Relaxed structures: Fm-3m Al(110) on P-43m Cu3NbSe4(110)

4 cells of Al(110) on 1 of Cu3NbSe4(110), with [1-10] along [001]; the film is strained by −0.1% and −0.1% in the plane and +0.3% along its normal. The learned potential PET-MAD placed the film on the substrate, for up to three pairs of terminations. DFT then relaxed up to 6 Å on each side of the interface, with the rest of the substrate held and the rest of the film rigid, and the same atoms of each slab alone.

The interface (Al36Cu18Nb6Se24), relaxed in r2SCAN+rVV10:
84
Lattice="5.6223 0 0 0 7.9511 0 0 0 50.4" pbc="T T F"
Se 4.296 0.237 6.83
Cu 3.053 2.118 7.324
Cu 0.006 0.035 8.847
Se 1.396 5.998 8.801
Nb 2.812 7.944 8.799
Se 1.383 2.058 8.939
Se 4.225 3.978 10.815
Cu 2.759 5.951 10.796
Se 4.208 7.911 10.814
Cu 2.852 1.959 10.859
Se 1.397 1.975 12.811
Cu 0 3.976 12.811
Nb 2.811 3.976 12.811
Se 1.397 5.976 12.811
Se 4.226 0 14.786
Cu 2.811 1.988 14.799
Se 4.226 3.976 14.811
Cu 2.811 5.963 14.799
Cu 0 0 16.787
Nb 2.811 0 16.787
Se 1.397 2 16.787
Se 1.397 5.951 16.787
Se 4.226 0 18.787
Cu 2.811 1.988 18.774
Se 4.226 3.976 18.762
Cu 2.811 5.963 18.774
Se 1.397 1.975 20.762
Cu 0 3.976 20.762
Nb 2.811 3.976 20.762
Se 1.397 5.976 20.762
Se 4.226 0 22.738
Cu 2.811 1.988 22.75
Cu 2.811 5.963 22.75
Se 4.226 3.976 22.762
Cu 0 0 24.738
Nb 2.811 0 24.738
Se 1.397 2 24.738
Se 1.397 5.951 24.738
Se 4.207 3.979 26.573
Se 4.241 0.009 26.73
Cu 2.817 1.99 26.708
Cu 2.835 5.972 26.71
Cu 0.145 3.993 28.369
Se 1.488 2.013 28.712
Nb 2.894 3.984 28.664
Se 1.51 5.984 28.743
Se 4.543 4.299 30.442
Cu 2.508 5.448 31.279
Al 1.287 3.243 32.505
Al 1.181 7.129 32.479
Al 4.058 7.143 32.474
Al 4.07 3.149 32.561
Al 2.66 1.189 33.762
Al 5.486 1.224 33.766
Al 2.662 5.172 33.858
Al 5.463 5.155 33.9
Al 4.079 3.148 35.329
Al 1.278 3.169 35.287
Al 1.26 7.163 35.261
Al 4.074 7.179 35.258
Al 2.67 1.168 36.67
Al 5.498 1.177 36.694
Al 2.678 5.177 36.695
Al 5.487 5.176 36.697
Al 1.277 3.181 38.151
Al 4.088 3.181 38.151
Al 1.277 7.157 38.151
Al 4.088 7.157 38.151
Al 2.684 1.192 39.589
Al 5.495 1.192 39.589
Al 2.684 5.168 39.589
Al 5.495 5.168 39.589
Al 1.279 3.18 40.963
Al 4.09 3.18 40.963
Al 1.279 7.156 40.963
Al 4.09 7.156 40.963
Al 2.684 1.192 42.428
Al 5.495 1.192 42.428
Al 2.684 5.168 42.428
Al 5.495 5.168 42.428
Al 1.278 3.178 43.748
Al 4.089 3.178 43.748
Al 1.278 7.153 43.748
Al 4.089 7.153 43.748

The strained slab of Fm-3m Al(110) alone (Al36), relaxed in r2SCAN+rVV10:
36
Lattice="5.6223 0 0 0 7.9511 0 0 0 25.6" pbc="T T F"
Al 1.293 3.187 7.155
Al 4.104 3.187 7.155
Al 1.293 7.162 7.155
Al 4.104 7.162 7.155
Al 2.698 1.199 8.448
Al 5.51 1.199 8.448
Al 2.698 5.175 8.448
Al 5.51 5.175 8.448
Al 1.293 3.187 9.925
Al 4.104 3.187 9.925
Al 1.293 7.163 9.925
Al 4.104 7.163 9.925
Al 2.698 1.2 11.321
Al 5.509 1.2 11.321
Al 2.698 5.175 11.321
Al 5.509 5.175 11.321
Al 1.292 3.188 12.795
Al 4.103 3.188 12.795
Al 1.292 7.163 12.795
Al 4.103 7.163 12.795
Al 2.698 1.199 14.234
Al 5.51 1.199 14.234
Al 2.698 5.174 14.234
Al 5.51 5.174 14.234
Al 1.293 3.187 15.608
Al 4.104 3.187 15.608
Al 1.293 7.162 15.608
Al 4.104 7.162 15.608
Al 2.698 1.199 17.073
Al 5.509 1.199 17.073
Al 2.698 5.174 17.073
Al 5.509 5.174 17.073
Al 1.293 3.184 18.393
Al 4.104 3.184 18.393
Al 1.293 7.16 18.393
Al 4.104 7.16 18.393
